Relaxed structures from a DFT study of C on Ge's site at the 90° Shockley partial in Ge (Fd-3m)

They can include metastable forms and reference structures, such as a clean host or a free molecule. Learned potentials proposed many of the starting structures, and made any amorphous part.

The defect in the dipole's cell (CGe575), relaxed in r2SCAN:
576
Lattice="19.6782 -19.7375 0.0104 21.9969 19.7375 -0.0297 0 0 16.0607" pbc="T T T"
Ge 20.5 -16.853 0.016
Ge 22.783 -16.013 0.014
Ge 15.732 -13.564 0.011
Ge 22.697 -13.552 0.009
Ge 18.05 -12.736 0.013
Ge 24.978 -12.681 0.006
Ge 11.006 -10.297 0.013
Ge 18.02 -10.269 0.009
Ge 24.959 -10.233 0.002
Ge 20.343 -9.448 0.006
Ge 20.375 -6.985 0.007
Ge 15.732 -6.159 0.001
Ge 22.7 -6.161 0.002
Ge 8.61 -6.146 0.009
Ge 29.615 -6.122 0.013
Ge 36.316 -3.802 -0.008
Ge 15.836 -3.688 0.001
Ge 22.807 -3.7 0.002
Ge 29.689 -3.646 0.023
Ge 3.823 -2.879 0.021
Ge 18.209 -2.877 0
Ge 25.138 -2.875 -0.007
Ge 18.526 -0.424 0.008
Ge 38.291 -0.449 -0.004
Ge 1.111 0.415 0.034
Ge 35.534 2.829 0.001
Ge 7.669 2.919 -0.005
Ge 21.154 2.872 -0.001
Ge 14.357 3.022 0.015
Ge 23.502 3.702 -0.004
Ge 37.833 3.709 -0.005
Ge 16.66 3.768 0.002
Ge 30.647 6.086 0.015
Ge 16.718 6.206 0.006
Ge 23.609 6.163 -0.004
Ge 32.993 6.935 -0.014
Ge 19.025 7.008 -0.002
Ge 25.951 6.972 -0.003
Ge 25.981 9.441 -0.004
Ge 12.157 9.46 -0.014
Ge 19.044 9.457 0.002
Ge 14.454 10.257 0.023
Ge 21.349 10.281 -0.008
Ge 28.316 10.252 0.009
Ge 21.311 12.738 -0.008
Ge 28.289 12.733 -0.005
Ge 16.718 13.504 -0.009
Ge 23.616 13.562 -0.011
Ge 23.517 16.023 -0.012
Ge 18.886 16.827 -0.005
Ge 3.482 -0.415 0.083
Ge 7.944 0.45 0.072
Ge 30.619 3.585 0.059
Ge 14.43 12.69 0.058
Ge 31.993 -2.691 0.243
Ge 13.926 0.643 0.274
C 32.512 -0.715 0.666
Ge 11.604 0.65 1.304
Ge 34.498 -0.655 1.564
Ge 11.041 3.003 1.841
Ge 12.197 -6.084 1.942
Ge 12.233 -3.577 1.875
Ge 28.912 -0.48 1.893
Ge 24.349 0.409 1.932
Ge 8.713 7.072 1.936
Ge 17.042 -16.853 2.024
Ge 19.336 -16.014 2.026
Ge 19.231 -13.557 2.018
Ge 26.122 -13.523 1.998
Ge 14.505 -12.792 2.016
Ge 21.535 -12.73 2.015
Ge 14.502 -10.296 2.009
Ge 21.504 -10.272 2.01
Ge 28.376 -10.243 1.98
Ge 16.841 -9.462 2.019
Ge 30.687 -9.487 1.998
Ge 9.838 -9.44 2.024
Ge 23.808 -9.436 2.011
Ge 30.675 -7.068 2.001
Ge 16.877 -6.981 2.021
Ge 23.839 -6.985 2.007
Ge 9.843 -6.929 2.012
Ge 19.222 -6.167 2.017
Ge 26.15 -6.166 2.001
Ge 5.029 -3.691 2.035
Ge 19.331 -3.699 2.02
Ge 26.242 -3.717 1.999
Ge 35.18 -2.986 1.99
Ge 21.681 -2.872 2.008
Ge 28.556 -2.92 2.034
Ge 7.351 -2.827 2.043
Ge 14.68 -2.815 1.987
Ge 21.975 -0.418 1.988
Ge 17.496 0.426 2.038
Ge 39.35 0.421 1.997
Ge 4.259 2.888 2.015
Ge 17.719 2.884 2.015
Ge 24.66 2.861 1.991
Ge 34.187 3.547 1.985
Ge 27.054 3.645 1.984
Ge 20.042 3.707 2.009
Ge 6.504 3.771 1.98
Ge 13.27 3.901 1.997
Ge 27.128 6.125 1.993
Ge 34.162 6.062 1.986
Ge 20.144 6.164 2.006
Ge 13.296 6.306 2.011
Ge 29.492 6.91 2.038
Ge 15.606 7.04 2.015
Ge 22.465 6.994 2.003
Ge 29.509 9.418 2.016
Ge 15.607 9.468 2.028
Ge 22.497 9.456 2.004
Ge 17.901 10.282 2.011
Ge 24.82 10.277 2.002
Ge 17.862 12.726 2.011
Ge 24.792 12.744 2.001
Ge 20.15 13.553 2.002
Ge 27.114 13.576 2.003
Ge 20.048 16.002 1.997
Ge 22.325 16.846 1.995
Ge 22.002 19.307 2.007
Ge 32.953 -6.262 2.082
Ge 15.18 -0.383 2.086
Ge 31.325 0.183 2.09
Ge 4.658 0.434 2.089
Ge 31.774 2.672 2.056
Ge 32.935 -3.837 2.165
Ge 7.075 -0.356 2.197
Ge 11.738 -0.355 3.609
Ge 35.628 0.318 3.74
Ge 11.129 -2.765 3.91
Ge 38.104 -0.44 3.909
Ge 27.752 0.373 3.879
Ge 9.884 3.857 3.861
Ge 9.87 6.282 3.92
Ge 20.508 -16.85 4.032
Ge 22.787 -16.009 4.032
Ge 15.718 -13.593 4.019
Ge 22.687 -13.558 4.023
Ge 18.041 -12.755 4.022
Ge 24.975 -12.726 4.016
Ge 11.005 -10.31 4.026
Ge 18.02 -10.285 4.02
Ge 24.939 -10.282 4.014
Ge 20.343 -9.459 4.018
Ge 27.231 -9.464 3.998
Ge 13.333 -9.432 4.008
Ge 20.382 -6.996 4.017
Ge 27.236 -7.037 4.009
Ge 13.351 -6.925 3.985
Ge 29.546 -6.307 4.012
Ge 22.704 -6.162 4.014
Ge 8.681 -6.058 4.03
Ge 15.714 -6.13 4.026
Ge 29.58 -3.904 4.022
Ge 22.814 -3.704 4.008
Ge 36.312 -3.736 4.032
Ge 15.791 -3.647 4.034
Ge 8.667 -3.535 4.024
Ge 3.795 -2.89 4.033
Ge 18.187 -2.86 4.029
Ge 25.14 -2.878 4
Ge 3.465 -0.425 4.04
Ge 25.414 -0.425 3.95
Ge 1.136 0.425 4.014
Ge 20.885 0.417 4.032
Ge 28.184 2.804 4.016
Ge 35.466 2.801 3.969
Ge 14.292 2.911 3.981
Ge 21.169 2.873 4.013
Ge 7.617 3.019 4.014
Ge 16.605 3.715 4.018
Ge 23.519 3.698 4.001
Ge 37.792 3.671 3.988
Ge 16.695 6.17 4.021
Ge 23.622 6.165 4.005
Ge 32.998 6.915 4.006
Ge 19.006 6.985 4.012
Ge 25.969 6.975 4
Ge 12.157 7.08 4.013
Ge 19.033 9.437 4.012
Ge 12.149 9.5 4.019
Ge 26.001 9.455 4.004
Ge 14.458 10.267 4.036
Ge 21.337 10.27 4.013
Ge 28.341 10.287 4.013
Ge 21.302 12.727 4.011
Ge 28.337 12.786 4.006
Ge 16.704 13.551 4.013
Ge 23.605 13.551 4.006
Ge 23.497 16.009 4.001
Ge 18.889 16.859 3.992
Ge 18.508 -0.407 4.087
Ge 14.034 0.448 4.064
Ge 30.644 3.487 4.106
Ge 30.662 6.019 4.052
Ge 14.435 12.694 4.066
Ge 31.815 -3.03 4.2
Ge 8.04 0.629 4.301
Ge 31.324 -0.653 4.579
Ge 10.353 0.641 5.343
Ge 29.001 -0.637 5.697
Ge 34.89 -0.441 5.941
Ge 39.303 0.406 5.927
Ge 10.918 2.983 5.87
Ge 17.005 -16.865 6.03
Ge 19.31 -16.031 6.036
Ge 19.218 -13.569 6.034
Ge 26.119 -13.509 6.039
Ge 14.548 -12.746 6.026
Ge 21.524 -12.742 6.032
Ge 14.526 -10.266 6.013
Ge 21.493 -10.283 6.029
Ge 28.383 -10.257 6.001
Ge 9.838 -9.451 6.035
Ge 23.797 -9.454 6.021
Ge 30.682 -9.458 6.038
Ge 16.86 -9.447 6.025
Ge 16.894 -6.977 6.021
Ge 23.823 -7.004 6.023
Ge 30.678 -7.038 6.047
Ge 9.842 -6.943 6.033
Ge 19.237 -6.165 6.023
Ge 26.13 -6.195 6.015
Ge 12.191 -6.093 6.009
Ge 26.203 -3.755 6.013
Ge 5.012 -3.715 6.029
Ge 19.351 -3.702 6.021
Ge 12.22 -3.588 5.985
Ge 28.51 -3.006 5.999
Ge 21.702 -2.871 6.018
Ge 35.165 -2.907 6.035
Ge 7.313 -2.824 6.02
Ge 22.022 -0.42 6.022
Ge 24.373 0.416 5.991
Ge 4.264 2.9 6.03
Ge 17.705 2.879 6.029
Ge 24.653 2.871 6.013
Ge 13.229 3.747 5.997
Ge 20.039 3.699 6.017
Ge 27.029 3.672 6.01
Ge 34.304 3.653 6.017
Ge 6.515 3.793 6.043
Ge 27.119 6.142 6.014
Ge 34.227 6.132 6.01
Ge 13.263 6.194 6.005
Ge 20.142 6.161 6.019
Ge 29.482 6.923 6.034
Ge 8.729 7.048 5.956
Ge 15.568 7.001 6.026
Ge 22.468 6.983 6.014
Ge 15.585 9.444 6.042
Ge 22.497 9.446 6.016
Ge 29.505 9.423 6.019
Ge 17.888 10.259 6.015
Ge 24.82 10.263 6.013
Ge 17.855 12.705 6.008
Ge 24.786 12.73 6.011
Ge 20.138 13.561 6.012
Ge 27.106 13.554 6.013
Ge 20.043 16.019 6.008
Ge 22.327 16.853 6.005
Ge 22.006 19.317 5.973
Ge 32.978 -6.267 6.097
Ge 14.634 -2.813 6.067
Ge 6.794 -0.385 6.132
Ge 4.488 0.432 6.072
Ge 17.325 0.433 6.094
Ge 31.989 2.773 6.137
Ge 32.957 -3.85 6.167
Ge 14.897 -0.344 6.202
Ge 32.604 0.362 6.405
Ge 10.222 -0.389 7.623
Ge 28.014 0.333 7.831
Ge 10.848 -2.803 7.917
Ge 25.566 -0.434 7.949
Ge 36.035 0.39 7.92
Ge 9.886 3.843 7.912
Ge 20.492 -16.856 8.046
Ge 22.776 -16.019 8.044
Ge 15.733 -13.563 8.042
Ge 22.689 -13.56 8.04
Ge 18.051 -12.735 8.044
Ge 24.969 -12.693 8.037
Ge 11.009 -10.301 8.045
Ge 18.022 -10.268 8.039
Ge 24.945 -10.25 8.033
Ge 13.345 -9.456 8.023
Ge 20.344 -9.447 8.037
Ge 27.247 -9.432 8.008
Ge 13.379 -6.967 8
Ge 20.379 -6.984 8.037
Ge 27.269 -6.992 8.025
Ge 15.734 -6.159 8.031
Ge 22.705 -6.16 8.032
Ge 29.574 -6.189 8.048
Ge 8.611 -6.149 8.039
Ge 36.316 -3.794 8.013
Ge 8.524 -3.67 8.029
Ge 15.839 -3.688 8.031
Ge 22.818 -3.697 8.03
Ge 3.821 -2.878 8.05
Ge 18.214 -2.876 8.029
Ge 25.155 -2.874 8.021
Ge 18.536 -0.424 8.032
Ge 38.332 -0.434 7.991
Ge 20.877 0.417 8.006
Ge 28.224 2.803 7.984
Ge 35.519 2.825 8.031
Ge 7.668 2.919 8.026
Ge 21.161 2.871 8.026
Ge 14.356 3.025 8.046
Ge 23.511 3.697 8.022
Ge 37.821 3.709 8.025
Ge 16.658 3.775 8.033
Ge 30.657 6.073 8.044
Ge 16.714 6.215 8.037
Ge 23.614 6.159 8.024
Ge 9.862 6.265 7.966
Ge 33.001 6.93 8.017
Ge 12.161 7.041 8.01
Ge 19.023 7.012 8.025
Ge 25.958 6.966 8.024
Ge 25.984 9.436 8.024
Ge 12.156 9.462 8.019
Ge 19.04 9.461 8.027
Ge 28.323 10.236 8.035
Ge 21.346 10.284 8.022
Ge 21.306 12.742 8.02
Ge 28.292 12.722 8.024
Ge 16.715 13.51 8.016
Ge 23.612 13.565 8.018
Ge 23.513 16.026 8.016
Ge 18.887 16.837 8.019
Ge 29.611 -3.745 8.057
Ge 3.471 -0.416 8.111
Ge 1.095 0.412 8.062
Ge 7.941 0.45 8.105
Ge 30.63 3.571 8.075
Ge 14.455 10.259 8.059
Ge 14.429 12.69 8.098
Ge 31.917 -2.989 8.203
Ge 13.925 0.645 8.304
Ge 32.466 -0.647 8.707
Ge 11.604 0.651 9.334
Ge 34.776 -0.631 9.738
Ge 12.234 -3.578 9.904
Ge 11.041 3.004 9.871
Ge 19.229 -13.558 10.049
Ge 26.121 -13.525 10.029
Ge 14.503 -12.796 10.049
Ge 21.533 -12.731 10.046
Ge 14.502 -10.299 10.041
Ge 21.502 -10.273 10.042
Ge 28.375 -10.245 10.013
Ge 16.841 -9.463 10.049
Ge 30.688 -9.488 10.034
Ge 23.806 -9.437 10.043
Ge 30.681 -7.068 10.043
Ge 23.837 -6.985 10.041
Ge 9.843 -6.932 10.042
Ge 19.224 -6.168 10.046
Ge 26.148 -6.166 10.034
Ge 12.198 -6.085 9.973
Ge 19.335 -3.7 10.048
Ge 26.246 -3.712 10.037
Ge 35.215 -3.016 10.04
Ge 21.687 -2.873 10.035
Ge 14.68 -2.815 10.015
Ge 28.845 -0.451 10.001
Ge 21.982 -0.418 10.011
Ge 24.359 0.405 9.952
Ge 39.337 0.419 10.035
Ge 4.257 2.887 10.045
Ge 17.721 2.885 10.041
Ge 24.667 2.858 10.02
Ge 34.171 3.532 10.032
Ge 27.062 3.64 10.014
Ge 20.045 3.707 10.035
Ge 6.503 3.769 10.01
Ge 13.27 3.902 10.028
Ge 27.132 6.12 10.023
Ge 34.16 6.052 10.023
Ge 20.145 6.166 10.032
Ge 13.296 6.308 10.042
Ge 22.467 6.993 10.03
Ge 8.713 7.07 9.968
Ge 29.512 9.406 10.049
Ge 22.497 9.456 10.031
Ge 17.9 10.282 10.039
Ge 24.82 10.276 10.029
Ge 17.86 12.724 10.037
Ge 24.79 12.744 10.028
Ge 20.146 13.557 10.033
Ge 27.113 13.572 10.029
Ge 20.046 16.008 10.024
Ge 22.323 16.848 10.024
Ge 21.992 19.308 10.043
Ge 17.034 -16.853 10.056
Ge 19.33 -16.016 10.056
Ge 9.839 -9.445 10.055
Ge 16.878 -6.982 10.051
Ge 32.966 -6.271 10.144
Ge 5.027 -3.693 10.063
Ge 28.56 -2.91 10.079
Ge 7.348 -2.828 10.073
Ge 15.182 -0.383 10.111
Ge 4.647 0.433 10.121
Ge 17.499 0.427 10.062
Ge 29.5 6.893 10.076
Ge 15.603 7.047 10.05
Ge 15.603 9.478 10.069
Ge 32.95 -3.848 10.219
Ge 7.068 -0.356 10.228
Ge 31.722 2.753 10.16
Ge 31.143 0.346 10.504
Ge 11.741 -0.356 11.638
Ge 11.129 -2.765 11.939
Ge 35.688 0.348 11.868
Ge 9.884 3.858 11.892
Ge 24.975 -12.726 12.047
Ge 24.939 -10.282 12.045
Ge 20.342 -9.46 12.05
Ge 27.232 -9.461 12.029
Ge 13.332 -9.434 12.039
Ge 20.378 -6.997 12.048
Ge 27.237 -7.035 12.041
Ge 13.35 -6.926 12.016
Ge 29.546 -6.299 12.049
Ge 22.699 -6.165 12.046
Ge 22.808 -3.708 12.042
Ge 25.131 -2.883 12.038
Ge 25.352 -0.428 12.006
Ge 38.123 -0.44 11.983
Ge 27.661 0.387 11.95
Ge 35.471 2.82 12.018
Ge 14.294 2.91 12.01
Ge 21.168 2.873 12.04
Ge 7.617 3.019 12.044
Ge 16.607 3.714 12.046
Ge 23.519 3.697 12.028
Ge 37.797 3.679 12.025
Ge 16.697 6.168 12.05
Ge 23.622 6.165 12.032
Ge 9.87 6.283 11.953
Ge 32.994 6.913 12.043
Ge 19.008 6.984 12.041
Ge 25.969 6.975 12.028
Ge 12.158 7.08 12.046
Ge 19.034 9.436 12.041
Ge 26 9.456 12.032
Ge 21.338 10.269 12.041
Ge 28.34 10.288 12.041
Ge 21.301 12.727 12.04
Ge 28.336 12.787 12.033
Ge 23.604 13.552 12.036
Ge 23.495 16.01 12.032
Ge 18.896 16.852 12.031
Ge 20.507 -16.851 12.063
Ge 22.786 -16.009 12.062
Ge 15.72 -13.589 12.053
Ge 22.687 -13.558 12.054
Ge 18.042 -12.753 12.055
Ge 11.004 -10.311 12.059
Ge 18.02 -10.285 12.052
Ge 8.68 -6.057 12.059
Ge 15.714 -6.131 12.056
Ge 29.577 -3.895 12.068
Ge 36.337 -3.776 12.066
Ge 15.791 -3.648 12.063
Ge 8.667 -3.534 12.053
Ge 3.793 -2.89 12.063
Ge 18.187 -2.861 12.056
Ge 3.456 -0.426 12.075
Ge 18.507 -0.407 12.111
Ge 1.123 0.422 12.053
Ge 14.037 0.447 12.092
Ge 20.883 0.417 12.056
Ge 28.17 2.809 12.064
Ge 30.652 6.039 12.128
Ge 12.151 9.5 12.055
Ge 14.457 10.274 12.087
Ge 14.433 12.705 12.135
Ge 16.715 13.523 12.055
Ge 31.799 -2.986 12.247
Ge 30.628 3.513 12.225
Ge 8.041 0.629 12.33
Ge 31.253 -0.646 12.868
Ge 10.354 0.64 13.37
Ge 28.895 -0.633 13.77
Ge 10.918 2.982 13.9
Ge 14.519 -10.275 14.044
Ge 28.389 -10.247 14.032
Ge 26.125 -6.199 14.048
Ge 12.191 -6.091 14.039
Ge 12.22 -3.587 14.014
Ge 28.488 -3.008 14.043
Ge 21.692 -2.873 14.05
Ge 7.313 -2.823 14.05
Ge 34.865 -0.482 14.016
Ge 24.324 0.423 14.036
Ge 39.295 0.401 13.997
Ge 24.638 2.875 14.049
Ge 13.23 3.744 14.027
Ge 20.039 3.699 14.046
Ge 27.013 3.681 14.049
Ge 34.209 6.113 14.045
Ge 13.264 6.19 14.036
Ge 20.142 6.161 14.048
Ge 27.11 6.151 14.05
Ge 22.467 6.983 14.043
Ge 8.732 7.055 13.988
Ge 22.497 9.445 14.045
Ge 24.82 10.263 14.042
Ge 17.864 12.692 14.049
Ge 24.786 12.731 14.04
Ge 20.143 13.556 14.046
Ge 27.106 13.556 14.041
Ge 20.048 16.015 14.044
Ge 22.329 16.852 14.043
Ge 22 19.316 14.025
Ge 17.011 -16.867 14.065
Ge 19.315 -16.031 14.067
Ge 19.22 -13.57 14.065
Ge 26.123 -13.505 14.069
Ge 14.537 -12.76 14.059
Ge 21.525 -12.742 14.063
Ge 21.492 -10.284 14.061
Ge 16.854 -9.453 14.055
Ge 23.796 -9.455 14.052
Ge 9.835 -9.445 14.065
Ge 30.688 -9.446 14.071
Ge 16.888 -6.981 14.052
Ge 23.819 -7.008 14.055
Ge 30.687 -7.022 14.081
Ge 9.842 -6.939 14.063
Ge 19.231 -6.168 14.053
Ge 26.188 -3.766 14.053
Ge 5.012 -3.714 14.059
Ge 19.343 -3.705 14.052
Ge 35.195 -2.932 14.059
Ge 14.635 -2.813 14.096
Ge 21.989 -0.42 14.059
Ge 4.492 0.433 14.101
Ge 17.326 0.431 14.123
Ge 4.266 2.902 14.059
Ge 17.706 2.876 14.057
Ge 34.287 3.624 14.066
Ge 6.517 3.796 14.073
Ge 15.571 6.993 14.058
Ge 29.465 6.954 14.081
Ge 15.59 9.434 14.077
Ge 29.497 9.444 14.058
Ge 17.892 10.249 14.051
Ge 32.967 -6.198 14.158
Ge 32.944 -3.751 14.247
Ge 6.796 -0.385 14.161
Ge 14.898 -0.345 14.232
Ge 31.99 2.672 14.267
Ge 32.602 0.199 14.797
Ge 10.225 -0.389 15.651
Ge 10.849 -2.802 15.946
Ge 27.944 0.336 15.872
Ge 9.886 3.843 15.941
Ge 27.265 -9.403 16.038
Ge 13.377 -6.966 16.03
Ge 25.52 -0.431 15.984
Ge 20.862 0.419 16.047
Ge 35.977 0.385 15.973
Ge 28.21 2.805 16.018
Ge 9.863 6.265 15.995
Ge 12.162 7.039 16.039
Ge 13.343 -9.456 16.054
Ge 27.299 -6.952 16.053
Ge 8.525 -3.668 16.058
